Relaxed structures from a DFT study of these cases:
- Co vacancy in CoSi (P213)
- interstitial Si in CoSi (P213)
- interstitial Co in CoSi (P213)
- Si on Co's site in CoSi (P213)
- Si vacancy in CoSi (P213)
- Co on Si's site in CoSi (P213)

They can include metastable forms and reference structures, such as a clean host or a free molecule. Learned potentials proposed many of the starting structures, and made any amorphous part.

A periodic cell (108 Co and 109 Si atoms), relaxed in r2SCAN:
217
Lattice="13.1487 0 0 0 13.1487 0 0 0 13.1487" pbc="T T T"
Co 0.632 5.031 0.642
Co 9.403 5.02 0.638
Co 0.637 9.405 0.64
Co 5.014 9.406 0.643
Co 9.408 9.397 0.648
Co 0.62 0.629 0.655
Co 9.423 0.629 0.663
Si 1.479 2.894 0.705
Si 5.933 2.912 0.734
Si 10.278 2.882 0.695
Co 5.012 5.046 0.657
Si 1.497 7.265 0.69
Si 5.885 7.269 0.69
Si 10.273 7.256 0.688
Si 1.496 11.633 0.696
Si 5.887 11.615 0.702
Si 10.278 11.632 0.697
Co 5.017 0.583 0.761
Si 2.844 0.675 1.544
Si 7.281 0.668 1.547
Si 11.639 0.683 1.52
Co 3.74 2.825 1.548
Si 2.866 5.08 1.512
Si 7.265 5.078 1.513
Si 11.638 5.071 1.508
Si 2.867 9.45 1.504
Si 7.259 9.441 1.511
Si 11.643 9.445 1.51
Co 8.136 2.833 1.559
Co 12.5 2.834 1.558
Co 3.735 7.222 1.552
Co 8.127 7.215 1.551
Co 12.505 7.214 1.552
Co 3.73 11.585 1.561
Co 8.129 11.578 1.57
Co 12.502 11.591 1.558
Co 1.545 3.748 2.831
Co 10.316 3.744 2.832
Co 5.932 3.753 2.838
Co 1.546 8.126 2.829
Co 5.933 8.13 2.833
Co 10.318 8.122 2.831
Co 1.536 12.499 2.841
Co 10.317 12.501 2.839
Si 0.676 1.507 2.882
Si 5.068 1.508 2.898
Si 9.456 1.502 2.886
Si 0.679 5.893 2.877
Si 5.065 5.903 2.873
Si 9.454 5.89 2.873
Si 0.677 10.264 2.875
Si 5.067 10.269 2.882
Si 9.456 10.263 2.882
Co 5.944 12.489 2.855
Co 11.598 1.55 3.747
Co 2.826 1.553 3.741
Si 3.687 3.707 3.683
Si 8.088 3.701 3.694
Si 12.46 3.7 3.698
Co 2.825 5.941 3.736
Co 7.217 5.941 3.734
Co 11.597 5.935 3.739
Si 3.693 8.084 3.691
Si 8.083 8.081 3.694
Si 12.461 8.078 3.695
Co 2.824 10.312 3.737
Co 7.218 10.312 3.747
Co 11.595 10.312 3.744
Si 3.692 12.456 3.692
Si 8.087 12.452 3.71
Si 12.457 12.459 3.701
Co 7.223 1.543 3.754
Co 0.639 0.641 5.019
Co 5.035 0.624 5.015
Co 9.409 0.631 5.023
Si 5.892 2.894 5.018
Co 0.639 5.023 5.02
Co 5.012 5.038 5.003
Co 9.414 5.025 5.015
Co 0.635 9.401 5.018
Co 5.024 9.402 5.022
Co 9.406 9.403 5.022
Si 1.499 2.879 5.06
Si 10.277 2.876 5.058
Si 1.498 7.258 5.06
Si 5.89 7.265 5.059
Si 10.276 7.26 5.062
Si 1.489 11.633 5.05
Si 5.901 11.636 5.078
Si 10.269 11.633 5.067
Si 2.876 0.678 5.868
Si 7.267 0.668 5.905
Si 11.648 0.685 5.886
Co 8.135 2.829 5.92
Co 12.513 2.835 5.929
Co 3.721 2.858 5.9
Si 2.867 5.079 5.879
Si 7.277 5.088 5.862
Si 11.648 5.073 5.88
Co 3.733 7.224 5.919
Co 8.131 7.214 5.928
Co 12.509 7.212 5.929
Si 2.867 9.433 5.872
Si 7.262 9.443 5.882
Si 11.64 9.443 5.881
Co 3.747 11.567 5.897
Co 8.113 11.598 5.945
Co 12.503 11.59 5.929
Si 5.111 1.575 7.099
Co 5.927 3.793 7.121
Si 9.468 1.504 7.232
Co 1.562 3.73 7.215
Co 10.336 3.746 7.195
Si 5.057 5.927 7.227
Si 9.463 5.895 7.249
Co 1.546 8.12 7.207
Co 5.936 8.124 7.209
Co 10.324 8.119 7.208
Si 0.667 10.255 7.25
Co 1.514 12.512 7.184
Co 10.327 12.496 7.202
Si 0.696 1.518 7.253
Si 0.684 5.887 7.25
Si 5.061 10.251 7.259
Si 9.462 10.262 7.25
Co 5.885 12.526 7.323
Si 8.141 3.715 8.023
Si 3.579 12.345 7.962
Co 2.94 1.502 8.143
Co 7.203 1.547 8.113
Co 11.621 1.561 8.106
Si 3.694 3.712 8.076
Si 12.476 3.704 8.069
Co 2.82 5.944 8.113
Co 7.208 5.931 8.122
Co 11.605 5.934 8.118
Si 3.691 8.075 8.075
Si 8.09 8.066 8.07
Si 12.467 8.074 8.076
Co 2.801 10.28 8.129
Co 7.241 10.283 8.104
Co 11.607 10.302 8.116
Si 8.095 12.458 8.077
Si 12.457 12.458 8.074
Si 6.013 3.296 9.249
Si 4.894 0.511 9.277
Co 9.527 0.634 9.349
Co 0.632 0.652 9.39
Si 1.522 2.884 9.433
Si 10.313 2.898 9.434
Co 0.641 5.026 9.397
Co 9.429 5.04 9.395
Co 4.966 5.144 9.399
Si 10.286 7.256 9.448
Co 0.636 9.404 9.407
Co 5.007 9.398 9.418
Co 9.421 9.386 9.395
Si 1.485 11.642 9.444
Si 10.31 11.61 9.44
Si 1.503 7.265 9.45
Si 5.891 7.281 9.451
Si 5.958 11.482 9.494
Si 2.716 0.728 10.34
Si 11.664 0.685 10.274
Co 3.73 2.821 10.313
Co 12.52 2.84 10.309
Co 8.195 2.9 10.27
Si 2.849 5.085 10.27
Si 7.295 5.117 10.316
Si 11.652 5.073 10.268
Co 3.723 7.238 10.327
Co 8.136 7.221 10.315
Co 12.513 7.216 10.315
Si 7.277 9.401 10.275
Si 11.648 9.441 10.273
Si 2.87 9.461 10.284
Co 8.176 11.504 10.31
Co 12.507 11.591 10.319
Co 3.76 11.706 10.268
Si 7.679 0.483 10.396
Co 6.07 1.688 10.453
Co 1.537 3.752 11.595
Co 10.325 3.753 11.599
Si 0.675 5.894 11.642
Si 9.461 5.896 11.648
Co 1.546 8.13 11.6
Co 5.926 8.137 11.606
Co 10.324 8.117 11.6
Si 0.677 10.265 11.645
Si 5.051 10.288 11.65
Co 1.517 12.487 11.623
Co 5.93 12.496 11.586
Co 10.314 12.505 11.591
Si 0.635 1.509 11.66
Si 9.499 1.55 11.678
Co 5.887 3.812 11.666
Si 5.051 5.93 11.664
Si 9.471 10.245 11.659
Si 4.866 1.63 12.061
Co 11.604 1.549 12.519
Si 8.076 3.693 12.459
Si 12.46 3.705 12.466
Si 3.64 3.759 12.48
Co 7.216 5.942 12.519
Co 11.598 5.933 12.51
Co 2.812 5.953 12.512
Si 3.686 8.093 12.47
Si 8.083 8.077 12.471
Si 12.464 8.077 12.466
Co 2.832 10.328 12.495
Co 7.212 10.303 12.518
Co 11.597 10.311 12.514
Si 8.097 12.405 12.524
Si 3.693 12.46 12.478
Si 12.449 12.453 12.473
Co 2.739 1.544 12.559
Co 7.283 1.505 12.578

A periodic cell (107 Co and 108 Si atoms), relaxed in r2SCAN:
215
Lattice="13.1487 0 0 0 13.1487 0 0 0 13.1487" pbc="T T T"
Co 5.026 0.645 0.631
Co 9.402 0.639 0.632
Co 0.631 5.026 0.645
Co 5.02 5.022 0.637
Co 9.405 5.019 0.638
Co 0.632 9.402 0.639
Co 5.018 9.405 0.638
Co 9.404 9.405 0.636
Si 1.5 2.891 0.685
Si 5.891 2.881 0.683
Si 10.278 2.872 0.688
Si 1.506 7.262 0.687
Si 5.888 7.261 0.685
Si 10.271 7.26 0.685
Si 5.886 11.644 0.682
Si 10.267 11.645 0.68
Si 1.467 11.685 0.652
Si 2.891 0.685 1.5
Si 7.262 0.687 1.506
Si 11.685 0.652 1.467
Co 3.744 2.831 1.547
Si 2.875 5.069 1.507
Si 7.26 5.069 1.506
Si 11.64 5.071 1.505
Si 2.866 9.46 1.502
Si 7.259 9.452 1.504
Si 11.641 9.452 1.505
Co 3.743 11.596 1.55
Co 12.528 11.619 1.539
Co 8.13 2.832 1.553
Co 12.544 2.783 1.552
Co 3.742 7.214 1.553
Co 8.128 7.213 1.553
Co 12.51 7.213 1.554
Co 8.126 11.597 1.552
Co 1.547 3.744 2.831
Co 5.935 3.744 2.829
Co 10.332 3.741 2.822
Co 1.553 8.13 2.832
Co 5.935 8.129 2.829
Co 10.319 8.128 2.829
Co 1.552 12.544 2.783
Co 5.935 12.512 2.826
Co 10.32 12.511 2.821
Si 0.685 1.5 2.891
Si 5.069 1.507 2.875
Si 9.46 1.502 2.866
Si 0.683 5.891 2.881
Si 5.068 5.89 2.877
Si 9.451 5.888 2.877
Si 0.688 10.278 2.872
Si 5.068 10.273 2.874
Si 9.452 10.274 2.874
Co 2.831 1.547 3.744
Co 11.596 1.55 3.743
Co 7.214 1.553 3.742
Si 3.696 3.696 3.696
Si 8.081 3.696 3.696
Si 12.462 3.697 3.698
Co 2.829 5.935 3.744
Co 7.213 5.936 3.744
Co 11.594 5.937 3.745
Si 3.696 8.081 3.696
Si 8.08 8.081 3.697
Si 12.462 8.082 3.697
Co 2.822 10.332 3.741
Co 7.212 10.32 3.743
Co 11.6 10.329 3.734
Si 3.698 12.462 3.697
Si 8.081 12.464 3.695
Si 12.47 12.475 3.682
Co 0.645 0.631 5.026
Co 5.022 0.637 5.02
Co 9.405 0.638 5.018
Co 0.637 5.02 5.022
Co 5.02 5.02 5.02
Co 9.405 5.018 5.018
Co 0.638 9.405 5.019
Co 5.018 9.405 5.018
Co 9.407 9.406 5.018
Si 1.507 2.875 5.069
Si 5.89 2.877 5.068
Si 10.273 2.874 5.068
Si 1.506 7.26 5.069
Si 5.888 7.26 5.068
Si 10.272 7.26 5.068
Si 1.505 11.64 5.071
Si 5.889 11.643 5.068
Si 10.273 11.644 5.064
Si 2.881 0.683 5.891
Si 7.261 0.685 5.888
Si 11.644 0.682 5.886
Co 3.744 2.829 5.935
Co 8.129 2.829 5.935
Co 12.512 2.826 5.935
Si 2.877 5.068 5.89
Si 7.26 5.068 5.888
Si 11.643 5.068 5.889
Co 3.744 7.213 5.936
Co 8.128 7.213 5.936
Co 12.511 7.212 5.937
Si 2.877 9.451 5.888
Si 7.261 9.451 5.888
Si 11.643 9.453 5.886
Co 3.745 11.594 5.937
Co 8.129 11.595 5.935
Co 12.512 11.595 5.931
Co 1.553 3.742 7.214
Co 5.936 3.744 7.213
Co 10.32 3.743 7.212
Co 1.553 8.128 7.213
Co 5.936 8.128 7.213
Co 10.319 8.128 7.212
Co 1.554 12.51 7.213
Co 5.937 12.511 7.212
Co 10.321 12.509 7.212
Si 0.687 1.506 7.262
Si 5.069 1.506 7.26
Si 9.452 1.504 7.259
Si 0.685 5.888 7.261
Si 5.068 5.888 7.26
Si 9.451 5.888 7.261
Si 0.685 10.271 7.26
Si 5.068 10.272 7.26
Si 9.452 10.272 7.26
Co 2.832 1.553 8.13
Co 7.213 1.553 8.128
Co 11.597 1.552 8.126
Si 3.696 3.696 8.081
Si 8.081 3.697 8.08
Si 12.464 3.695 8.081
Co 2.829 5.935 8.129
Co 7.213 5.936 8.128
Co 11.595 5.935 8.129
Si 3.697 8.08 8.081
Si 8.081 8.081 8.081
Si 12.462 8.081 8.081
Co 2.829 10.319 8.128
Co 7.212 10.319 8.128
Co 11.597 10.321 8.128
Si 3.697 12.462 8.082
Si 8.081 12.462 8.081
Si 12.464 12.46 8.08
Co 0.639 0.632 9.402
Co 5.019 0.638 9.405
Co 9.405 0.636 9.404
Co 0.638 5.018 9.405
Co 5.018 5.018 9.405
Co 9.406 5.018 9.407
Co 0.636 9.404 9.405
Co 5.018 9.407 9.406
Co 9.407 9.407 9.407
Si 1.502 2.866 9.46
Si 5.888 2.877 9.451
Si 10.274 2.874 9.452
Si 1.504 7.259 9.452
Si 5.888 7.261 9.451
Si 10.272 7.26 9.452
Si 1.505 11.641 9.452
Si 5.886 11.643 9.453
Si 10.278 11.644 9.459
Si 2.872 0.688 10.278
Si 7.26 0.685 10.271
Si 11.645 0.68 10.267
Co 3.741 2.822 10.332
Co 8.128 2.829 10.319
Co 12.511 2.821 10.32
Si 2.874 5.068 10.273
Si 7.26 5.068 10.272
Si 11.644 5.064 10.273
Co 3.743 7.212 10.32
Co 8.128 7.212 10.319
Co 12.509 7.212 10.321
Si 2.874 9.452 10.274
Si 7.26 9.452 10.272
Si 11.644 9.459 10.278
Co 3.734 11.6 10.329
Co 8.128 11.597 10.321
Co 12.52 11.602 10.334
Si 5.071 1.505 11.64
Si 9.452 1.505 11.641
Co 1.55 3.743 11.596
Co 5.937 3.745 11.594
Co 10.329 3.734 11.6
Si 0.682 5.886 11.644
Si 5.068 5.889 11.643
Si 9.453 5.886 11.643
Co 1.552 8.126 11.597
Co 5.935 8.129 11.595
Co 10.321 8.128 11.597
Si 0.68 10.267 11.645
Si 5.064 10.273 11.644
Si 9.459 10.278 11.644
Co 1.539 12.528 11.619
Co 5.931 12.512 11.595
Co 10.334 12.52 11.602
Si 0.652 1.467 11.685
Co 11.619 1.539 12.528
Co 2.783 1.552 12.544
Co 7.213 1.554 12.51
Si 3.697 3.698 12.462
Si 8.082 3.697 12.462
Si 12.475 3.682 12.47
Co 2.826 5.935 12.512
Co 7.212 5.937 12.511
Co 11.595 5.931 12.512
Si 3.695 8.081 12.464
Si 8.081 8.081 12.462
Si 12.46 8.08 12.464
Co 2.821 10.32 12.511
Co 7.212 10.321 12.509
Co 11.602 10.334 12.52
Si 3.682 12.47 12.475
Si 8.08 12.464 12.46
Si 12.524 12.524 12.524

A periodic cell (108 Co and 107 Si atoms, net moment 4.6 μB), relaxed in r2SCAN:
215
Lattice="13.1487 0 0 0 13.1487 0 0 0 13.1487" pbc="T T T"
Co 0.633 0.633 0.633
Co 5.01 0.647 0.628
Co 9.4 0.638 0.637
Co 0.628 5.01 0.647
Co 5.014 4.994 0.645
Co 9.407 5.023 0.635
Co 0.637 9.4 0.638
Co 5.02 9.403 0.641
Co 9.401 9.405 0.639
Si 1.508 2.875 0.691
Si 5.892 2.874 0.69
Si 10.272 2.879 0.682
Si 1.507 7.249 0.692
Si 5.885 7.251 0.698
Si 10.272 7.261 0.685
Si 1.504 11.642 0.683
Si 5.886 11.649 0.692
Si 10.268 11.643 0.686
Si 2.875 0.691 1.508
Si 7.249 0.692 1.507
Si 11.642 0.683 1.504
Co 3.742 2.82 1.539
Si 7.27 5.074 1.499
Si 11.641 5.072 1.509
Si 2.877 9.454 1.506
Si 7.256 9.452 1.508
Si 11.641 9.452 1.506
Co 8.134 2.82 1.554
Co 12.514 2.829 1.551
Si 2.91 5.038 1.578
Co 3.747 7.209 1.562
Co 8.128 7.212 1.559
Co 12.507 7.215 1.554
Co 3.743 11.595 1.554
Co 8.122 11.599 1.557
Co 12.511 11.595 1.555
Co 1.539 3.742 2.82
Co 10.32 3.746 2.828
Co 5.989 3.772 2.813
Co 1.554 8.134 2.82
Co 5.932 8.124 2.827
Co 10.316 8.131 2.829
Co 1.551 12.514 2.829
Co 5.924 12.537 2.834
Co 10.317 12.512 2.829
Si 0.691 1.508 2.875
Si 9.454 1.506 2.877
Si 5.038 1.578 2.91
Si 5.014 5.828 2.907
Si 0.69 5.892 2.874
Si 9.453 5.89 2.878
Si 0.682 10.272 2.879
Si 5.07 10.275 2.876
Si 9.447 10.274 2.878
Co 2.82 1.539 3.742
Co 7.209 1.562 3.747
Co 11.595 1.554 3.743
Si 8.092 3.693 3.703
Si 12.456 3.696 3.695
Co 11.592 5.942 3.746
Si 3.703 8.092 3.693
Si 8.075 8.082 3.696
Si 12.462 8.083 3.697
Co 2.828 10.32 3.746
Co 7.208 10.324 3.745
Co 11.591 10.32 3.746
Si 3.695 12.456 3.696
Si 8.072 12.471 3.698
Si 12.458 12.464 3.698
Co 7.197 5.93 3.752
Co 2.813 5.989 3.772
Co 0.647 0.628 5.01
Co 4.994 0.645 5.014
Co 9.403 0.641 5.02
Si 1.578 2.91 5.038
Si 5.828 2.907 5.014
Co 0.645 5.014 4.994
Co 5.026 5.026 5.026
Co 9.408 5.023 5.023
Co 0.635 9.407 5.023
Co 5.023 9.408 5.023
Co 9.401 9.405 5.02
Si 10.275 2.876 5.07
Si 1.499 7.27 5.074
Si 5.888 7.264 5.063
Si 10.271 7.263 5.068
Si 1.509 11.641 5.072
Si 5.886 11.65 5.067
Si 10.268 11.645 5.069
Si 2.907 5.014 5.828
Si 2.874 0.69 5.892
Si 7.251 0.698 5.885
Si 11.649 0.692 5.886
Co 8.124 2.827 5.932
Co 12.537 2.834 5.924
Si 7.264 5.063 5.888
Si 11.65 5.067 5.886
Co 3.752 7.197 5.93
Co 8.127 7.211 5.931
Co 12.514 7.209 5.937
Si 2.878 9.453 5.89
Si 7.259 9.453 5.89
Si 11.641 9.453 5.89
Co 3.746 11.592 5.942
Co 8.125 11.599 5.936
Co 12.51 11.598 5.936
Co 3.772 2.813 5.989
Si 0.692 1.507 7.249
Co 1.562 3.747 7.209
Co 10.324 3.745 7.208
Co 5.93 3.752 7.197
Co 1.559 8.128 7.212
Co 5.931 8.127 7.211
Co 10.319 8.128 7.212
Co 1.554 12.507 7.215
Co 5.937 12.514 7.209
Co 10.321 12.514 7.211
Si 5.074 1.499 7.27
Si 9.452 1.508 7.256
Si 0.698 5.885 7.251
Si 5.063 5.888 7.264
Si 9.453 5.89 7.259
Si 0.685 10.272 7.261
Si 5.068 10.271 7.263
Si 9.451 10.273 7.259
Co 2.82 1.554 8.134
Co 7.212 1.559 8.128
Co 11.599 1.557 8.122
Si 3.693 3.703 8.092
Si 8.082 3.696 8.075
Si 12.471 3.698 8.072
Co 2.827 5.932 8.124
Co 7.211 5.931 8.127
Co 11.599 5.936 8.125
Si 3.696 8.075 8.082
Si 8.078 8.078 8.078
Si 12.465 8.078 8.081
Co 2.829 10.316 8.131
Co 7.212 10.319 8.128
Co 11.595 10.319 8.128
Si 3.697 12.462 8.083
Si 8.081 12.465 8.078
Si 12.464 12.464 8.079
Co 0.638 0.637 9.4
Co 5.023 0.635 9.407
Co 9.405 0.639 9.401
Si 10.274 2.878 9.447
Co 0.641 5.02 9.403
Co 5.023 5.023 9.408
Co 9.405 5.02 9.401
Co 0.639 9.401 9.405
Co 5.02 9.401 9.405
Co 9.403 9.403 9.403
Si 1.506 2.877 9.454
Si 5.89 2.878 9.453
Si 1.508 7.256 9.452
Si 5.89 7.259 9.453
Si 10.273 7.259 9.451
Si 1.506 11.641 9.452
Si 5.89 11.641 9.453
Si 10.272 11.643 9.45
Si 2.879 0.682 10.272
Si 7.261 0.685 10.272
Si 11.643 0.686 10.268
Co 3.746 2.828 10.32
Co 8.131 2.829 10.316
Co 12.512 2.829 10.317
Si 2.876 5.07 10.275
Si 7.263 5.068 10.271
Si 11.645 5.069 10.268
Co 3.745 7.208 10.324
Co 8.128 7.212 10.319
Co 12.514 7.211 10.321
Si 2.878 9.447 10.274
Si 7.259 9.451 10.273
Si 11.643 9.45 10.272
Co 3.746 11.591 10.32
Co 8.128 11.595 10.319
Co 12.511 11.594 10.319
Si 0.683 1.504 11.642
Si 5.072 1.509 11.641
Si 9.452 1.506 11.641
Co 1.554 3.743 11.595
Co 5.942 3.746 11.592
Co 10.32 3.746 11.591
Si 0.692 5.886 11.649
Si 5.067 5.886 11.65
Si 9.453 5.89 11.641
Co 1.557 8.122 11.599
Co 5.936 8.125 11.599
Co 10.319 8.128 11.595
Si 0.686 10.268 11.643
Si 5.069 10.268 11.645
Si 9.45 10.272 11.643
Co 1.555 12.511 11.595
Co 5.936 12.51 11.598
Co 10.319 12.511 11.594
Co 2.829 1.551 12.514
Co 7.215 1.554 12.507
Co 11.595 1.555 12.511
Si 3.696 3.695 12.456
Si 8.083 3.697 12.462
Si 12.464 3.698 12.458
Co 2.834 5.924 12.537
Co 7.209 5.937 12.514
Co 11.598 5.936 12.51
Si 3.698 8.072 12.471
Si 8.078 8.081 12.465
Si 12.464 8.079 12.464
Co 2.829 10.317 12.512
Co 7.211 10.321 12.514
Co 11.594 10.319 12.511
Si 3.698 12.458 12.464
Si 8.079 12.464 12.464
Si 12.461 12.461 12.461

A periodic cell (109 Co and 107 Si atoms, net moment 4.8 μB), relaxed in r2SCAN:
216
Lattice="13.1487 0 0 0 13.1487 0 0 0 13.1487" pbc="T T T"
Co 0.626 0.626 0.626
Co 5.014 0.641 0.631
Co 9.397 0.638 0.636
Co 0.631 5.014 0.641
Co 5.022 5.009 0.638
Co 9.405 5.022 0.636
Co 0.636 9.397 0.638
Co 5.021 9.4 0.641
Co 9.401 9.405 0.639
Si 1.49 2.865 0.666
Si 5.889 2.87 0.676
Si 10.27 2.877 0.681
Si 1.507 7.248 0.691
Si 5.887 7.252 0.695
Si 10.272 7.261 0.685
Si 1.5 11.634 0.68
Si 5.886 11.646 0.69
Si 10.267 11.642 0.685
Si 2.865 0.666 1.49
Si 7.248 0.691 1.507
Si 11.634 0.68 1.5
Co 3.718 2.796 1.502
Co 12.499 2.822 1.54
Si 7.269 5.081 1.5
Si 11.64 5.068 1.504
Si 2.878 9.448 1.506
Si 7.256 9.452 1.509
Si 11.641 9.451 1.506
Co 3.743 11.589 1.55
Co 8.133 2.821 1.552
Si 2.903 5.032 1.559
Co 3.75 7.201 1.565
Co 8.13 7.218 1.555
Co 12.505 7.215 1.552
Co 8.122 11.598 1.557
Co 12.506 11.592 1.552
Co 1.502 3.718 2.796
Co 10.318 3.746 2.828
Co 5.994 3.752 2.796
Co 1.552 8.133 2.821
Co 5.934 8.126 2.831
Co 10.317 8.132 2.829
Co 1.54 12.499 2.822
Co 5.925 12.53 2.832
Co 10.313 12.511 2.829
Si 0.666 1.49 2.865
Si 9.448 1.506 2.878
Si 5.032 1.559 2.903
Si 5.046 5.848 2.908
Si 0.676 5.889 2.87
Si 9.452 5.891 2.878
Si 0.681 10.27 2.877
Si 5.069 10.275 2.878
Si 9.447 10.275 2.878
Co 2.796 1.502 3.718
Co 11.589 1.55 3.743
Co 7.201 1.565 3.75
Co 3.733 3.733 3.733
Si 8.093 3.7 3.702
Si 12.457 3.693 3.694
Co 7.221 5.943 3.745
Co 11.592 5.94 3.744
Si 3.702 8.093 3.7
Si 8.079 8.085 3.699
Si 12.461 8.082 3.697
Co 2.828 10.318 3.746
Co 7.209 10.324 3.745
Co 11.591 10.319 3.745
Si 3.694 12.457 3.693
Si 8.07 12.472 3.698
Si 12.456 12.461 3.697
Co 2.796 5.994 3.752
Co 0.641 0.631 5.014
Co 5.009 0.638 5.022
Co 9.4 0.641 5.021
Si 1.559 2.903 5.032
Si 5.848 2.908 5.046
Co 0.638 5.022 5.009
Co 9.409 5.024 5.026
Co 0.636 9.405 5.022
Co 5.026 9.409 5.024
Co 9.404 9.408 5.021
Si 10.275 2.878 5.069
Co 5.09 5.09 5.09
Si 1.5 7.269 5.081
Si 5.903 7.273 5.08
Si 10.275 7.265 5.069
Si 1.504 11.64 5.068
Si 5.887 11.649 5.068
Si 10.268 11.646 5.068
Si 2.908 5.046 5.848
Si 2.87 0.676 5.889
Si 7.252 0.695 5.887
Si 11.646 0.69 5.886
Co 8.126 2.831 5.934
Co 12.53 2.832 5.925
Si 7.273 5.08 5.903
Si 11.649 5.068 5.887
Co 3.745 7.221 5.943
Co 8.14 7.223 5.942
Co 12.51 7.214 5.938
Si 2.878 9.452 5.891
Si 7.263 9.458 5.892
Si 11.642 9.454 5.89
Co 3.744 11.592 5.94
Co 8.127 11.601 5.937
Co 12.508 11.596 5.936
Co 3.752 2.796 5.994
Si 0.691 1.507 7.248
Co 1.565 3.75 7.201
Co 5.943 3.745 7.221
Co 10.324 3.745 7.209
Co 1.555 8.13 7.218
Co 5.942 8.14 7.223
Co 10.323 8.132 7.216
Co 1.552 12.505 7.215
Co 5.938 12.51 7.214
Co 10.321 12.514 7.21
Si 5.081 1.5 7.269
Si 9.452 1.509 7.256
Si 0.695 5.887 7.252
Si 5.08 5.903 7.273
Si 9.458 5.892 7.263
Si 0.685 10.272 7.261
Si 5.069 10.275 7.265
Si 9.452 10.275 7.26
Co 2.821 1.552 8.133
Co 7.218 1.555 8.13
Co 11.598 1.557 8.122
Si 3.7 3.702 8.093
Si 8.085 3.699 8.079
Si 12.472 3.698 8.07
Co 2.831 5.934 8.126
Co 7.223 5.942 8.14
Co 11.601 5.937 8.127
Si 3.699 8.079 8.085
Si 8.085 8.085 8.085
Si 12.466 8.08 8.082
Co 2.829 10.317 8.132
Co 7.216 10.323 8.132
Co 11.596 10.32 8.129
Si 3.697 12.461 8.082
Si 8.082 12.466 8.08
Si 12.463 12.464 8.078
Co 0.638 0.636 9.397
Co 5.022 0.636 9.405
Co 9.405 0.639 9.401
Si 1.506 2.878 9.448
Si 10.275 2.878 9.447
Co 0.641 5.021 9.4
Co 5.024 5.026 9.409
Co 9.408 5.021 9.404
Co 0.639 9.401 9.405
Co 5.021 9.404 9.408
Co 9.406 9.406 9.406
Si 5.891 2.878 9.452
Si 1.509 7.256 9.452
Si 5.892 7.263 9.458
Si 10.275 7.26 9.452
Si 1.506 11.641 9.451
Si 5.89 11.642 9.454
Si 10.272 11.644 9.45
Si 2.877 0.681 10.27
Si 7.261 0.685 10.272
Si 11.642 0.685 10.267
Co 3.746 2.828 10.318
Co 8.132 2.829 10.317
Co 12.511 2.829 10.313
Si 2.878 5.069 10.275
Si 7.265 5.069 10.275
Si 11.646 5.068 10.268
Co 3.745 7.209 10.324
Co 8.132 7.216 10.323
Co 12.514 7.21 10.321
Si 2.878 9.447 10.275
Si 7.26 9.452 10.275
Si 11.644 9.45 10.272
Co 3.745 11.591 10.319
Co 8.129 11.596 10.32
Co 12.51 11.594 10.317
Si 0.68 1.5 11.634
Si 5.068 1.504 11.64
Si 9.451 1.506 11.641
Co 1.55 3.743 11.589
Co 5.94 3.744 11.592
Co 10.319 3.745 11.591
Si 0.69 5.886 11.646
Si 5.068 5.887 11.649
Si 9.454 5.89 11.642
Co 1.557 8.122 11.598
Co 5.937 8.127 11.601
Co 10.32 8.129 11.596
Si 0.685 10.267 11.642
Si 5.068 10.268 11.646
Si 9.45 10.272 11.644
Co 1.552 12.506 11.592
Co 5.936 12.508 11.596
Co 10.317 12.51 11.594
Co 2.822 1.54 12.499
Co 7.215 1.552 12.505
Co 11.592 1.552 12.506
Si 3.693 3.694 12.457
Si 8.082 3.697 12.461
Si 12.461 3.697 12.456
Co 2.832 5.925 12.53
Co 7.214 5.938 12.51
Co 11.596 5.936 12.508
Si 3.698 8.07 12.472
Si 8.08 8.082 12.466
Si 12.464 8.078 12.463
Co 2.829 10.313 12.511
Co 7.21 10.321 12.514
Co 11.594 10.317 12.51
Si 3.697 12.456 12.461
Si 8.078 12.463 12.464
Si 12.457 12.457 12.457
